Relaxed structures: amorphous SiO2/HfO2 with an oxide layer of 75% Al and 25% In

Each slab has the added oxide between SiO2 below and HfO2 above. Learned potentials melted, quenched and relaxed it. DFT then relaxed only its middle, for up to 12 steps.

A slab (Al6Hf24In2O108Si24), relaxed in r2SCAN:
164
Lattice="10.5 0 0 0 10.5 0 0 0 29" pbc="T T F"
O 7.79 6.24 5.449
O 10.41 6.859 5.439
O 4.939 6.402 5.501
O 6.233 4.165 5.674
O 9.533 4.225 5.78
O 2.525 7.428 5.824
O 0.733 9.463 5.811
O 2.498 0.951 5.989
Si 6.339 5.727 6.004
Si 9.263 5.832 6.032
O 10.414 1.648 6.096
O 7.831 2.153 6.071
O 5.089 1.95 6.233
Si 0.988 7.881 6.16
Si 1.001 0.464 6.437
Si 6.422 2.822 6.542
Si 9.294 2.764 6.505
Si 3.802 6.824 6.616
Si 3.625 1.691 6.901
O 2.949 3.075 7.388
O 3.467 5.588 7.65
O 6.349 5.993 7.611
O 4.55 7.909 7.581
O 9.305 6.053 7.656
O 0.857 7.606 7.762
O 0.977 0.293 8.043
O 1.061 4.887 7.999
O 3.947 0.714 8.134
O 9.174 3.035 8.129
O 6.599 3.22 8.129
O 7.126 8.416 8.086
Si 2.572 4.368 8.262
Si 5.906 7.375 8.316
Si 0.24 6.236 8.392
O 9.079 9.995 8.774
O 6.504 0.295 8.879
Si 7.905 3.385 9.106
Si 7.565 9.588 9.105
Si 0.065 10.391 9.302
Si 4.998 0.68 9.429
O 2.689 4.024 9.85
O 8.037 4.846 9.798
O 5.61 7.171 9.875
O 0.078 6.405 9.966
O 0.817 9.244 10.172
O 10.368 1.166 10.267
O 7.771 2.313 10.305
O 5.203 2.029 10.404
O 4.435 10.092 10.486
O 7.371 9.009 10.628
Si 6.381 7.804 11.147
Si 6.485 2.537 11.274
Si 2.281 3.873 11.433
Si 7.842 5.198 11.38
Si 0.175 6.164 11.557
Si 0.248 1.404 11.816
O 1.398 2.537 11.771
O 6.712 4.076 11.81
O 7.26 6.636 11.783
Si 1.162 9.057 11.755
O 1.431 5.206 11.889
O 9.347 5.326 12.027
Si 4.257 9.559 12.031
O 2.74 8.968 12.098
O 0.43 7.651 12.216
O 5.296 8.31 12.209
O 3.562 3.828 12.384
O 0.638 10.446 12.457
O 6.766 1.674 12.642
O 9.462 1.958 12.618
O 4.671 0.096 13.174
Si 8.179 1.991 13.563
In 3.445 4.625 14.225
Al 5.795 0.782 14.299
O 7.961 3.372 14.31
O 5.417 5.219 14.271
O 7.807 0.679 14.521
Al 6.407 3.899 14.923
O 5.432 2.396 15.039
O 10.359 1.305 15.227
O 3.085 1.053 15.747
O 2.257 3.703 15.681
Al 9.024 0.328 15.773
O 3.259 6.05 15.839
O 5.784 0.091 16.028
In 5.315 6.516 16.014
O 6.767 7.987 16.046
Hf 1.422 1.896 16.186
O 9.489 9.143 16.155
O 6.602 4.761 16.435
Al 4.579 1.35 16.524
Al 8.385 7.835 16.634
Hf 2.551 4.949 17.414
O 8.696 0.789 17.471
O 8.684 6.371 17.591
O 0.839 5.938 17.689
O 4.773 7.89 17.74
Hf 6.046 9.462 17.733
O 4.814 2.572 17.788
O 1.019 3.329 17.837
O 1.208 0.679 17.865
O 4.176 0.004 18.036
O 4.498 5.275 18.029
O 8.142 3.438 18.137
O 1.262 8.725 18.187
O 8.033 8.782 18.172
Hf 6.176 4.171 18.283
Hf 9.821 4.637 18.343
Hf 9.99 9.8 18.315
Al 2.647 9.771 18.719
O 6.454 0.556 19.106
Hf 8.144 1.759 19.337
O 2.693 5.92 19.415
Hf 1.194 1.979 19.524
O 6.516 5.795 19.457
Hf 4.584 6.879 19.468
Hf 1.099 7.107 19.453
Hf 8.055 7.174 19.516
Hf 4.536 1.545 19.567
O 9.862 0.666 19.753
O 9.83 5.892 19.844
O 2.708 0.562 19.935
O 2.94 3.047 19.879
O 9.95 3.207 19.911
O 6.262 8.304 19.918
O 3.017 8.397 19.906
O 9.845 8.428 19.902
O 6.297 2.951 19.959
O 1.119 1.966 21.59
O 4.617 1.965 21.59
O 8.117 1.966 21.592
O 1.116 7.216 21.592
O 4.618 7.216 21.594
O 8.117 7.216 21.594
O 1.121 4.491 21.784
O 4.617 4.491 21.787
O 8.118 4.489 21.79
O 1.119 9.741 21.786
O 4.62 9.74 21.786
O 8.117 9.74 21.791
Hf 2.869 3.377 22.075
Hf 6.367 3.377 22.075
Hf 9.869 3.377 22.075
Hf 2.868 8.628 22.075
Hf 6.368 8.627 22.08
Hf 9.868 8.627 22.078
Hf 1.119 0.713 23.174
Hf 4.619 0.712 23.174
Hf 8.118 0.712 23.175
Hf 1.12 5.961 23.174
Hf 4.618 5.962 23.176
Hf 8.119 5.962 23.176
O 2.868 2.005 23.547
O 6.364 2.004 23.546
O 9.869 2.003 23.545
O 2.864 7.255 23.546
O 9.868 7.252 23.548
O 2.869 4.814 23.603
O 6.367 4.815 23.6
O 9.871 4.812 23.599
O 6.368 7.254 23.551
O 2.87 10.065 23.6
O 6.367 10.065 23.605
O 9.869 10.064 23.601

A slab (Al6Hf24In2O108Si24), relaxed in r2SCAN:
164
Lattice="10.5 0 0 0 10.5 0 0 0 28" pbc="T T F"
O 8.519 3.264 5.141
O 7.074 5.351 5.071
O 4.987 6.878 5.23
O 9.658 9.838 5.262
O 0.181 1.954 5.41
O 0.359 4.674 5.422
O 10.15 7.222 5.433
O 5.812 2.971 5.509
O 3.707 4.437 5.545
O 2.232 6.563 5.5
O 7.643 7.976 5.511
Si 7.146 3.866 5.739
Si 6.57 6.749 5.721
Si 9.993 3.36 5.833
Si 3.713 6.039 5.893
Si 9.18 8.419 5.938
Si 0.732 6.16 6.002
Si 0.029 0.477 6.061
O 3.584 1.677 6.153
Si 4.358 3.107 6.242
O 1.559 10.446 6.27
Si 2.772 0.63 7.112
O 6.54 6.491 7.309
O 9.819 3.483 7.444
O 7.267 3.893 7.364
O 9.779 0.637 7.506
O 3.912 6.239 7.497
O 0.684 6.24 7.632
O 9.44 8.628 7.557
O 3.672 9.899 7.714
O 4.418 3.445 7.813
O 2.139 1.494 8.34
Si 8.556 4.02 8.318
Si 5.299 6.483 8.321
O 8.817 5.601 8.641
Si 9.726 9.904 8.582
O 5.184 7.979 8.917
Si 10.37 6.025 9.002
Si 4.071 9.138 9.124
Si 4.551 3.965 9.314
O 5.424 5.339 9.432
O 0.618 10.051 9.354
O 2.715 8.407 9.643
O 8.514 9.949 9.621
Si 1.408 0.956 9.709
O 8.099 3.288 9.704
O 3.068 4.189 9.825
O 0.526 4.829 9.89
O 0.165 7.389 9.859
O 5.407 2.923 10.192
O 4.696 10.139 10.205
O 0.317 2.059 10.261
Si 1.609 7.72 10.564
Si 6.92 2.903 10.76
Si 1.905 4.774 10.766
O 7.067 1.234 10.873
O 2.235 0.559 11.003
O 2.216 6.331 11.146
Si 8.156 10.472 11.085
Al 5.712 0.056 11.483
Si 10.295 1.989 11.791
O 9.44 0.552 11.87
O 1.29 8.614 11.903
O 7.126 9.54 11.867
O 1.884 3.851 12.045
O 6.974 3.552 12.216
O 9.571 3.255 12.377
Al 1.655 10.32 12.521
O 5.398 0.845 13.012
O 0.878 1.516 12.991
O 3.151 10.03 13.314
Al 8.191 3.343 13.446
O 10.112 6.807 13.432
Al 1.931 2.967 13.496
Al 0.893 7.941 13.52
Si 4.021 0.696 13.921
O 3.345 2.136 14.081
O 0.66 9.602 14.1
O 8.191 1.747 14.193
O 2.107 7.127 14.458
O 7.382 6.936 14.591
O 1.084 3.88 14.691
In 6.728 0.47 14.805
In 9.857 0.594 14.782
O 8.289 4.379 14.901
Hf 9.194 6.204 14.949
O 4.734 7.221 14.932
O 8.276 9.728 15.215
O 4.734 0.046 15.254
Si 3.226 7.23 15.543
Si 6.192 7.095 15.603
O 0.935 1.267 16.043
O 9.467 7.562 16.447
Hf 0.804 3.382 16.51
O 3.015 8.561 16.506
O 6.45 8.373 16.635
O 9.387 2.548 16.723
O 3.223 6.047 16.714
O 6.189 5.896 16.774
O 9.989 5.143 16.86
Al 8.426 9.02 16.859
O 6.425 0.501 17.001
O 6.253 3.277 16.956
O 2.848 3.358 17.016
Hf 1.321 9.921 17.056
O 3.051 0.463 17.248
Hf 8.116 4.067 17.15
O 9.782 10.176 17.231
Hf 4.752 9.828 17.259
Hf 4.561 4.323 17.388
O 1.082 8.11 18.16
Hf 9.956 6.724 18.331
Hf 9.707 1.407 18.48
Hf 2.794 7.025 18.52
O 4.649 8.133 18.528
O 8.184 8.136 18.489
Hf 6.401 1.75 18.56
Hf 2.745 1.926 18.582
O 0.888 2.766 18.552
Hf 6.467 7.102 18.552
O 4.579 2.895 18.813
O 8.121 2.889 18.773
O 8.084 5.577 18.751
O 1.147 0.301 18.918
O 4.795 0.326 19.011
O 4.594 5.593 18.95
O 1.212 5.729 18.959
O 8.04 0.398 19.061
O 2.874 1.5 20.613
O 6.38 1.497 20.613
O 9.877 1.5 20.616
O 6.379 6.747 20.61
O 9.88 6.748 20.61
O 2.874 6.751 20.615
O 2.878 4.221 20.809
O 6.378 4.22 20.803
O 9.879 4.22 20.812
O 2.877 9.473 20.812
O 6.379 9.469 20.806
O 9.877 9.471 20.807
Hf 1.126 0.087 21.099
Hf 4.628 0.085 21.095
Hf 8.128 0.087 21.097
Hf 1.128 5.337 21.098
Hf 4.628 5.335 21.094
Hf 8.128 5.335 21.093
Hf 2.878 2.749 22.199
Hf 6.377 2.749 22.196
Hf 9.877 2.749 22.202
Hf 2.877 7.999 22.2
Hf 6.378 7.997 22.196
Hf 9.877 7.998 22.196
O 1.127 1.454 22.573
O 4.627 1.452 22.567
O 8.128 1.454 22.572
O 1.128 3.897 22.626
O 4.629 3.894 22.621
O 8.124 3.897 22.623
O 1.125 6.704 22.573
O 4.63 6.702 22.568
O 8.129 6.703 22.566
O 1.125 9.147 22.624
O 4.628 9.144 22.622
O 8.126 9.145 22.623

A slab (Al6Hf24In2O108Si24), relaxed in r2SCAN:
164
Lattice="10.5 0 0 0 10.5 0 0 0 28" pbc="T T F"
O 1.726 0.815 5.087
O 8.563 4.352 5.14
O 8.873 7.211 5.22
O 9.904 9.843 5.208
O 4.494 1.259 5.285
O 7.326 1.817 5.41
O 9.898 2.016 5.445
O 2.766 3.223 5.468
Si 0.227 0.651 5.749
O 5.592 3.574 5.692
O 6.58 5.995 5.749
Si 2.967 1.622 5.779
Si 8.563 2.838 5.826
Si 8.208 5.837 5.796
Si 5.797 2.002 5.953
O 1.761 5.754 5.972
Si 9.53 8.482 6.035
Si 2.728 4.519 6.421
Si 5.654 4.928 6.557
O 0.451 7.987 6.589
O 4.114 5.325 6.683
Si 1.43 6.865 7.123
O 8.553 8.902 7.249
O 0.432 0.506 7.364
O 2.876 1.287 7.373
O 8.455 3.114 7.44
O 8.64 5.703 7.367
O 5.712 1.647 7.524
O 4.393 9.665 7.695
O 2.188 3.916 7.837
O 2.737 7.598 7.754
O 6.353 4.644 8.004
Si 7.969 4.474 8.214
Si 1.719 0.686 8.348
Si 5.352 0.3 8.353
O 0.811 6.047 8.376
Si 3.329 8.814 8.572
Si 8.082 9.222 8.746
O 6.681 10.021 8.666
O 2.089 9.748 8.945
Si 1.465 4.734 9.042
O 7.56 7.799 9.369
O 1.511 1.555 9.665
O 0.368 3.79 9.705
O 4.771 0.751 9.795
O 8.322 4.569 9.782
O 9.042 10.004 9.774
O 4.017 8.293 9.928
O 2.543 5.248 10.177
O 5.667 3.115 10.296
O 5.906 5.894 10.414
Si 0.615 2.465 10.646
Si 6.918 7.172 10.694
Si 5.681 1.584 10.846
O 7.211 1.097 10.888
O 9.734 1.709 11.003
Si 8.696 0.47 11.066
Si 5.804 4.448 11.177
Si 8.471 5.007 11.373
O 8.159 6.6 11.542
Si 4.392 8.318 11.479
Si 3.146 5.439 11.63
O 6.025 8.227 11.579
O 1.385 2.934 11.97
O 4.396 4.478 12.006
O 7.148 4.299 12.093
O 9.841 4.723 12.054
O 3.741 6.917 12.078
O 5 1.413 12.288
O 8.738 10.153 12.441
O 3.839 9.418 12.462
Al 0.754 4.27 12.914
O 2.151 5.435 12.92
Si 5.278 1.139 13.852
O 1.261 9.54 13.977
Al 2.959 9.534 13.963
Al 8.097 10.039 14.037
O 5.42 6.234 14.141
Al 3.561 6.303 14.07
O 6.357 10.408 14.081
O 5.785 2.581 14.402
O 0.358 4.077 14.538
O 3.909 0.551 14.617
O 3.476 7.962 14.806
In 5.901 8.163 14.82
O 7.998 8.449 14.946
O 9.115 0.596 15.055
O 3.568 4.837 15.114
Al 0.316 10.393 15.091
Hf 5.552 4.399 15.208
O 1.293 1.259 15.528
Al 0.756 2.885 15.609
O 6.905 5.399 16.472
In 3.272 1.228 16.627
O 5.19 9.043 16.555
O 10.347 9.503 16.584
O 4.66 3.198 16.719
O 9.887 2.904 16.774
O 7.359 2.782 16.925
O 1.991 3.158 16.887
O 4.602 6.307 16.928
O 9.541 6.302 16.915
O 2.018 6.388 17.011
Hf 8.801 8.201 16.987
O 2.491 9.791 17.003
Hf 8.588 1.162 17.108
O 7.635 9.915 17.117
Hf 3.437 8.009 17.219
Hf 8.607 4.52 17.265
Hf 3.3 4.729 17.311
O 4.883 0.963 18.042
Hf 6.004 9.733 18.325
O 10.072 1.005 18.446
Hf 5.909 2.748 18.398
Hf 5.961 6.246 18.428
Hf 0.94 9.833 18.379
Hf 0.738 2.801 18.521
Hf 0.6 6.379 18.452
O 7.379 7.833 18.541
O 10.09 8.173 18.625
O 10.069 4.552 18.707
O 4.803 4.547 18.775
O 4.798 8.06 18.796
O 7.301 1.148 18.893
O 2.066 1.166 18.851
O 2.062 4.581 18.943
O 7.388 4.608 18.888
O 2.099 8.083 18.89
O 0.953 2.823 20.535
O 6.203 2.823 20.541
O 0.951 6.324 20.536
O 6.201 6.325 20.541
O 0.951 9.822 20.536
O 6.2 9.824 20.541
O 3.482 2.824 20.734
O 8.73 2.824 20.738
O 3.48 6.323 20.735
O 8.728 6.327 20.739
O 3.479 9.824 20.735
O 8.728 9.825 20.738
Hf 2.368 1.074 21.019
Hf 7.617 1.075 21.026
Hf 2.369 4.572 21.019
Hf 7.618 4.574 21.025
Hf 2.367 8.073 21.019
Hf 7.615 8.075 21.028
Hf 4.954 2.822 22.125
Hf 10.206 2.824 22.122
Hf 4.951 6.322 22.125
Hf 10.204 6.324 22.122
Hf 4.951 9.823 22.126
Hf 10.204 9.823 22.122
O 0.999 1.075 22.49
O 3.806 1.074 22.548
O 6.248 1.073 22.498
O 1 4.571 22.49
O 3.808 4.574 22.549
O 6.248 4.573 22.495
O 0.999 8.074 22.493
O 3.806 8.073 22.547
O 6.247 8.073 22.5
O 9.059 1.075 22.551
O 9.06 4.576 22.55
O 9.059 8.076 22.551

A slab (Al6Hf24In2O108Si24), relaxed in r2SCAN:
164
Lattice="10.5 0 0 0 10.5 0 0 0 29" pbc="T T F"
O 9.453 1.031 5.468
O 2.692 1.472 5.48
O 0.976 9.902 5.46
O 3.265 4.152 5.703
O 4.354 6.725 5.726
O 9.105 8.671 5.666
O 3.424 9.337 5.653
O 8.498 3.562 5.849
Si 9.963 10.041 5.979
O 0.69 3.065 6.098
O 5.934 4.643 6.138
Si 2.359 10.477 6.075
Si 2.338 2.895 6.23
O 8.193 6.123 6.193
Si 9.647 2.476 6.263
Si 4.397 5.188 6.341
Si 4.208 8.184 6.473
Si 7.524 4.675 6.578
Si 8.807 7.499 6.8
O 5.645 8.907 6.751
O 9.979 10.101 7.601
O 2.252 0.192 7.707
O 10.143 7.243 7.663
O 9.347 2.107 7.826
O 2.799 2.696 7.787
O 3.351 7.867 7.826
O 3.961 5.355 7.909
O 7.769 8.031 7.906
Si 6.704 9.219 7.936
O 7.481 0.161 7.953
O 7.533 4.379 8.164
Si 9.003 0.622 8.383
Si 2.952 1.328 8.651
Si 3.072 6.487 8.661
O 1.5 6.109 8.795
O 4.458 0.77 8.915
Si 10.476 6.609 9.096
O 9.644 5.267 9.334
O 5.896 9.15 9.347
Si 8.294 4.465 9.581
O 9.174 0.608 9.982
O 2.163 1.504 10.029
O 3.832 6.62 10.102
Si 5.169 10.391 10.093
O 10.075 7.592 10.335
O 8.762 3.141 10.358
O 7.197 5.223 10.523
O 6.295 0.795 10.844
Si 9.241 1.789 11.101
O 1.408 3.836 11.05
O 1.513 8.976 11.156
O 4.184 9.931 11.242
Si 1.69 2.261 11.367
O 1.21 6.338 11.703
Si 4.012 6.426 11.656
Si 0.517 7.832 11.661
O 0.215 1.723 11.765
Si 6.875 5.333 12.08
Al 2.925 9.175 12.067
Si 1.689 4.917 12.203
O 3.394 4.98 12.161
O 8.218 1.617 12.332
O 5.555 6.385 12.317
Si 6.861 0.738 12.356
O 2.812 2.136 12.52
O 3.442 7.562 12.577
O 6.313 4.013 12.775
O 8.099 6.104 12.801
O 7.242 9.851 13.04
In 4.453 3.193 13.066
O 0.101 8.153 13.201
O 5.711 1.398 13.352
O 1.23 4.53 13.667
O 2.511 9.592 13.761
Al 5.122 6.692 14.198
Si 8.225 6.476 14.391
O 5.017 8.373 14.488
Al 8.094 9.651 14.535
O 8.363 7.981 14.809
Si 3.669 9.126 14.823
O 9.648 10.397 14.826
O 6.671 6.071 14.923
Hf 0.598 9.165 14.927
O 4.008 5.644 14.966
Al 0.304 4.727 15.11
O 9.242 5.457 15.062
O 4.731 3.17 15.235
Hf 5.711 1.358 15.374
O 4.119 0.06 15.466
O 7.411 2.491 15.717
O 10.374 3.08 15.657
O 7.021 10.327 15.837
In 6.502 4.361 16.034
O 2.777 8.483 16.032
O 1.413 5.472 16.282
O 1.458 0.258 16.419
Hf 3.277 4.521 16.45
O 0.214 8.047 16.517
Al 0.904 1.921 16.576
Al 8.899 2.805 16.602
O 2.387 2.783 16.83
Hf 3.208 10.281 17.334
O 5.135 1.192 17.419
O 8.195 4.209 17.463
O 5.128 4.582 17.556
Hf 1.558 7.159 17.597
O 9.93 1.767 17.678
O 5.083 8.98 17.782
Hf 6.806 10.056 17.815
O 2.984 5.687 18.244
O 8.392 9.087 18.241
O 2.649 8.625 18.539
O 7.429 1.308 18.702
O 3.566 0.315 19.282
Hf 5.078 1.697 19.351
Hf 8.152 4.627 19.417
Hf 4.445 4.989 19.395
O 0.551 7.154 19.402
Hf 9.225 1.398 19.541
O 8.345 6.567 19.528
Hf 4.349 8.72 19.607
O 3.826 3.152 19.711
Hf 9.399 8.245 19.66
O 9.541 3.342 19.941
O 6.365 3.612 19.854
O 5.217 6.86 19.914
O 5.923 10.18 19.91
O 10.245 10.242 19.974
O 2.431 1.569 21.49
O 7.682 1.568 21.491
O 2.431 5.062 21.488
O 7.68 5.064 21.493
O 2.429 8.567 21.485
O 7.679 8.566 21.49
O 5.153 1.563 21.679
O 10.403 1.571 21.686
O 5.153 5.06 21.684
O 10.401 5.066 21.684
O 5.152 8.562 21.682
O 10.402 8.567 21.686
Hf 1.021 3.319 21.974
Hf 6.271 3.313 21.973
Hf 1.016 6.816 21.969
Hf 6.267 6.812 21.973
Hf 1.018 10.319 21.972
Hf 6.268 10.314 21.972
Hf 3.685 1.562 23.073
Hf 8.934 1.568 23.077
Hf 3.682 5.06 23.073
Hf 8.933 5.065 23.077
Hf 3.68 8.562 23.071
Hf 8.93 8.565 23.076
O 2.39 3.317 23.449
O 7.639 3.316 23.449
O 2.386 6.817 23.441
O 7.635 6.819 23.448
O 2.387 10.313 23.445
O 7.637 10.316 23.448
O 4.832 3.309 23.498
O 10.082 3.319 23.502
O 4.827 6.81 23.497
O 10.078 6.815 23.498
O 4.829 10.312 23.495
O 10.079 10.318 23.497

A slab (Al6Hf24In2O108Si24), relaxed in r2SCAN:
164
Lattice="10.5 0 0 0 10.5 0 0 0 29" pbc="T T F"
O 9.097 1.572 5.481
O 8.231 4.339 5.57
O 7.171 6.848 5.572
O 8.261 9.441 5.627
O 0.413 10.182 5.871
Si 9.341 0.075 6.133
O 5.529 4.785 6.242
O 3.192 10.084 6.222
Si 8.939 3.014 6.273
Si 7.1 5.345 6.252
Si 7.196 8.347 6.259
O 5.653 8.899 6.277
O 5.599 0.946 6.456
O 2.897 3.779 6.695
O 10.487 3.394 6.784
Si 4.717 10.113 6.842
Si 1.708 10.411 6.854
O 1.726 1.472 7.293
O 7.702 2.66 7.297
Si 4.393 4.19 7.3
Si 1.526 3.075 7.358
Si 6.295 1.896 7.594
O 9.164 0.213 7.75
O 7.541 5.536 7.811
O 7.702 8.119 7.789
O 5.116 2.912 7.996
O 1.435 9.415 8.111
O 4.138 5.215 8.533
O 4.487 10.1 8.451
O 6.744 0.899 8.785
Si 7.386 6.855 8.755
O 1.603 3.578 8.891
Si 8.28 0.438 9.071
O 5.848 6.997 9.254
Si 1.493 9.373 9.677
O 9.003 1.622 9.888
Si 4.827 5.885 9.855
O 8.339 6.733 10.025
Si 4.331 9.99 10.036
O 8.114 9.683 10.073
O 0.527 8.18 10.164
O 0.897 0.24 10.338
O 2.965 9.152 10.267
Si 1.404 3.717 10.505
O 4.095 0.967 10.643
O 5.546 9.243 10.738
O 3.751 6.633 10.781
O 10.385 3.438 10.957
O 5.538 4.876 10.956
O 1.632 5.245 10.951
Si 9.242 2.341 11.315
Si 7.026 9.58 11.306
O 2.535 2.882 11.354
Si 8.291 6.884 11.643
Si 0.436 7.917 11.744
Si 2.612 6.16 11.819
Si 0.743 0.355 11.942
Si 3.386 1.618 11.942
O 7.906 2.788 12.028
O 9.823 6.877 12.117
O 7.55 8.25 12.081
O 6.965 0.372 12.197
O 7.659 5.59 12.309
O 1.84 7.485 12.32
O 10.067 1.341 12.37
Si 6.14 5.111 12.476
O 0.147 9.388 12.494
O 2.209 0.625 12.555
Al 6.569 1.965 12.886
O 4.581 1.79 13.043
O 3.09 5.532 13.233
O 6.097 3.809 13.446
O 5.456 6.301 13.359
Si 4.066 6.44 14.203
O 3.621 8.004 14.269
In 9.701 9.364 14.478
O 6.56 1.403 14.587
O 8.919 7.58 14.556
Al 4.758 1.455 15.025
O 3.011 1.07 15.079
O 1.057 9.98 15.248
In 6.378 4.266 15.531
Hf 3.109 9.431 15.473
Al 1.422 1.243 15.711
O 0.44 2.624 15.691
O 4.12 5.884 15.719
O 8.968 0.105 15.895
Al 7.66 1.296 15.944
O 4.889 10.296 15.858
O 8.058 3.043 16.039
O 6.645 6.282 16.019
Al 8.248 6.933 15.972
O 4.994 2.839 16.158
O 9.132 5.503 16.627
Hf 9.796 3.444 17.032
O 3.572 8.517 17.217
O 8.815 8.069 17.334
O 1.542 0.735 17.425
Hf 4.984 6.606 17.436
O 6.826 0.95 17.496
O 0.877 8.236 17.628
O 0.759 4.83 17.703
O 6.143 8.272 17.655
O 5.769 4.662 17.79
Hf 10.213 10.072 17.782
O 9.55 1.495 17.942
Al 4.978 2.974 17.99
Hf 10.203 6.581 18.022
Hf 5.075 10.053 17.957
O 4.261 1.347 18.177
O 3.37 6.408 18.726
O 3.466 3.445 18.758
O 8.66 3.481 18.863
Hf 2.456 1.296 19.139
Hf 7.876 1.397 19.138
Hf 2.34 8.272 19.064
Hf 7.541 8.253 19.117
Hf 2.104 4.723 19.177
Hf 7.263 4.813 19.213
O 8.781 9.94 19.186
O 8.66 6.419 19.298
O 3.527 9.865 19.365
O 6.223 2.891 19.525
O 1.126 2.906 19.643
O 6.137 6.584 19.567
O 0.969 10.02 19.56
O 6.304 9.992 19.624
O 0.974 6.572 19.658
O 2.147 1.242 21.248
O 2.15 4.745 21.249
O 7.399 1.249 21.255
O 7.4 4.739 21.255
O 2.149 8.243 21.253
O 7.399 8.244 21.254
O 4.872 1.245 21.444
O 10.12 1.243 21.444
O 4.872 4.743 21.448
O 10.122 4.745 21.446
O 4.873 8.243 21.448
O 10.12 8.244 21.447
Hf 0.736 2.994 21.73
Hf 5.989 2.994 21.74
Hf 0.737 6.495 21.736
Hf 5.986 6.493 21.738
Hf 0.737 9.994 21.734
Hf 5.986 9.995 21.735
Hf 3.4 1.242 22.834
Hf 8.652 1.243 22.838
Hf 3.4 4.742 22.836
Hf 8.652 4.743 22.839
Hf 3.401 8.242 22.837
Hf 8.651 8.243 22.838
O 2.106 2.994 23.203
O 7.357 2.997 23.218
O 2.106 6.494 23.211
O 7.357 6.495 23.21
O 2.106 9.998 23.209
O 7.356 9.997 23.209
O 4.547 2.991 23.262
O 9.8 2.992 23.259
O 4.548 6.492 23.262
O 9.798 6.494 23.262
O 4.547 9.993 23.259
O 9.798 9.994 23.262

A slab (Al6Hf24In2O108Si24), relaxed in r2SCAN:
164
Lattice="10.5 0 0 0 10.5 0 0 0 29" pbc="T T F"
O 8.393 4.509 5.308
O 8.244 7.063 5.298
O 7.973 9.884 5.383
O 0.347 5.81 5.519
O 7.394 2.097 5.65
O 5.726 4.216 5.783
O 3.001 4.612 5.812
Si 9.213 5.822 5.834
O 9.852 1.128 5.986
Si 7.237 3.66 6.087
Si 8.273 8.459 6.139
Si 8.248 0.815 6.159
O 0.649 3.451 6.23
Si 1.443 4.853 6.322
O 4.195 2.248 6.419
Si 4.308 3.884 6.506
O 9.821 8.393 6.576
Si 0.405 1.994 6.866
O 1.873 1.411 7.117
O 1.326 9.439 7.386
Si 3.43 1.327 7.507
O 9.158 5.789 7.461
O 7.431 8.527 7.555
O 3.8 10.243 7.611
O 7.784 0.582 7.713
O 7.485 3.846 7.699
O 1.698 5.361 7.853
Si 0.031 8.687 7.979
O 4.382 4.26 8.11
O 3.086 7.684 8.174
Si 2.68 9.255 8.234
O 10.147 2.132 8.262
Si 8.338 4.94 8.557
Si 7.905 9.722 8.593
Si 1.965 6.646 8.792
O 0.535 7.417 8.849
O 9.495 9.501 8.923
O 3.798 1.893 8.979
Si 4.333 3.329 9.435
O 7.308 5.803 9.457
O 9.26 4.13 9.618
Si 10.043 2.704 9.794
O 2.298 9.568 9.781
O 5.83 3.166 10.046
O 7.322 10.109 10.084
O 2.281 6.266 10.279
O 9.255 1.456 10.428
O 3.348 3.935 10.556
O 4.861 5.917 10.692
O 0.756 2.979 10.839
Si 6.463 5.904 10.813
Si 3.36 5.452 11.126
Si 8.148 0.582 11.168
O 6.702 7.437 11.304
O 4.288 9.093 11.258
Si 2.643 9.374 11.37
Si 6.274 3.026 11.594
O 7.226 1.754 11.82
O 6.848 4.633 11.89
Si 5.544 8.404 12.005
O 2.16 0.246 12.107
O 1.685 8.35 12.211
O 8.964 10.126 12.242
O 5.036 2.763 12.537
Si 0.957 3.216 12.486
O 2.928 5.836 12.612
O 0.435 4.734 12.791
O 6.487 9.365 12.928
O 2.501 3.211 13.025
Hf 0.507 10.417 13.144
O 0.265 1.894 13.212
O 4.859 7.535 13.179
O 9.784 7.832 13.162
Al 8.234 8.716 13.225
Hf 0.854 6.622 13.353
Si 3.976 3.224 13.684
O 4.611 4.692 14.117
Al 3.919 6.335 14.114
O 7.393 7.234 14.222
In 7.022 5.112 14.263
Al 5.479 8.608 14.63
O 8.755 4.155 14.665
O 2.416 7.135 14.656
O 8.628 9.49 14.848
O 3.946 9.593 14.831
O 4.02 2.165 14.86
O 1.106 9.848 14.943
O 8.096 1.464 15.215
Al 2.484 8.778 15.29
O 0.139 6.373 15.351
O 4.936 7.11 15.53
O 6.188 10.001 15.54
Si 7.714 0.017 15.749
In 8.929 7.539 15.692
Hf 9.118 2.902 16.115
Hf 4.362 0.739 16.154
O 6.465 4.715 16.169
O 0.22 1.749 16.921
O 5.808 1.844 16.939
O 2.638 1.186 17.096
O 10.188 8.538 17.12
O 2.488 8.792 17.054
O 2.015 4.422 17.173
Hf 5.789 6.357 17.234
O 7.424 7.649 17.226
Hf 0.675 5.976 17.278
O 10.022 4.354 17.365
O 7.985 10.425 17.357
Al 1.672 2.641 17.527
Hf 0.835 10.206 17.485
Al 6.126 3.554 17.617
O 7.972 3.026 17.767
O 4.56 4.453 17.77
O 4.879 10.185 18.122
O 9.567 6.469 18.422
O 4.364 7.02 18.475
Hf 6.609 0.839 18.636
O 6.824 5.28 18.559
Hf 8.678 8.528 18.732
Hf 3.622 8.831 18.781
Hf 8.647 4.726 18.89
Hf 3.126 4.701 19.036
O 9.983 10.204 19.003
O 1.825 6.379 19.095
O 6.013 2.704 19.242
O 1.935 9.86 19.239
O 1.944 3.005 19.266
O 7.053 9.625 19.678
O 7.915 7.201 20.241
O 10.236 8.166 20.445
O 9.741 4.209 20.556
O 4.609 4.632 20.761
Hf 0.534 10.162 20.835
O 4.626 1.253 20.92
O 7.239 1.251 20.869
O 9.947 1.355 20.898
O 7.137 4.697 20.879
O 4.676 8.102 20.885
O 1.855 4.725 21.103
Hf 1.185 6.721 21.086
Hf 6.116 2.979 21.256
Hf 6.222 6.512 21.286
O 1.926 1.066 21.428
Hf 0.784 2.923 21.363
O 1.948 8.67 21.633
Hf 6.023 10.191 21.599
Hf 8.797 7.934 21.958
O 6.822 8.46 22.088
Hf 8.709 4.625 22.281
O 10.101 6.358 22.294
Hf 8.576 1.312 22.434
Hf 3.402 4.728 22.406
O 9.536 9.833 22.396
Hf 3.642 8.075 22.543
Hf 3.502 1.448 22.567
O 4.749 3.049 22.796
O 7.47 3.064 22.764
O 4.827 6.34 22.805
O 7.671 6.299 22.784
O 2.373 6.483 22.847
O 9.945 2.982 22.916
O 2.271 3.058 22.968
O 4.203 10.029 22.991
O 6.96 0.369 23.174
